Relaxed structures from a DFT study of a free-standing 0.75 nm thick (100) film of RuAl (Pm-3m); 5 atomic layers, both faces Al-terminated, with 5.6 H atoms/nm² adsorbed in an ordered layer on the top face

They can include metastable forms, forms that only their symmetry keeps from distorting, and reference structures, such as a clean host or a free molecule. Many lattices were held, and may come from another functional.

A film (6 Al, 1 H and 4 Ru atoms), relaxed in PBEsol:
11
Lattice="2.983 2.983 0 -2.983 2.983 0 0 0 21" pbc="T T F"
Al -1.489 1.495 7.723
Al -1.484 4.478 7.723
Ru 0.004 0.008 8.965
Ru 0.005 2.982 8.972
Al -1.47 4.477 10.484
Al 1.479 4.477 10.484
Ru 0.005 0.028 12.052
Ru 0.005 2.956 12.068
H 0.006 1.485 13.009
Al -1.293 4.482 13.418
Al 1.304 4.482 13.416

A film (6 Al, 1 H and 4 Ru atoms), relaxed in PBEsol:
11
Lattice="2.983 2.983 0 -2.983 2.983 0 0 0 21" pbc="T T F"
Al 1.407 1.471 7.604
Al 1.407 4.454 7.592
Ru -0.085 2.962 8.836
Ru 2.898 2.962 8.836
Al 1.407 1.471 10.422
Al 1.407 4.454 10.392
Ru -0.085 2.962 11.911
Ru 2.898 2.962 11.911
Al 1.407 4.454 13.174
Al 1.407 1.471 13.424
H 1.407 1.471 15.041

A film (6 Al, 1 H and 4 Ru atoms), relaxed in r2SCAN:
11
Lattice="2.983 2.983 0 -2.983 2.983 0 0 0 21" pbc="T T F"
Al 1.407 1.471 7.609
Al 1.407 4.454 7.597
Ru -0.085 2.962 8.83
Ru 2.898 2.962 8.83
Al 1.407 1.471 10.422
Al 1.407 4.454 10.39
Ru -0.085 2.962 11.915
Ru 2.898 2.962 11.915
Al 1.407 4.454 13.167
Al 1.407 1.471 13.432
H 1.407 1.471 15.035

A film (6 Al, 1 H and 4 Ru atoms), relaxed in PBEsol:
11
Lattice="2.983 2.983 0 -2.983 2.983 0 0 0 21" pbc="T T F"
Al -1.486 1.585 7.671
Al 1.497 1.585 7.671
Ru 0.005 0.093 8.923
Ru 0.005 3.076 8.931
Al -1.486 1.585 10.422
Al 1.497 1.585 10.422
Ru 0.005 0.093 11.982
Ru 0.005 3.076 12.043
Al -1.486 1.585 13.222
Al 1.497 1.585 13.222
H 0.005 0.093 13.671

A film (6 Al, 1 H and 4 Ru atoms), relaxed in r2SCAN:
11
Lattice="2.983 2.983 0 -2.983 2.983 0 0 0 21" pbc="T T F"
Al -1.486 1.585 7.672
Al 1.497 1.585 7.672
Ru 0.005 0.093 8.919
Ru 0.005 3.076 8.93
Al -1.486 1.585 10.421
Al 1.497 1.585 10.421
Ru 0.005 0.093 11.988
Ru 0.005 3.076 12.055
Al -1.486 1.585 13.214
Al 1.497 1.585 13.214
H 0.005 0.093 13.675
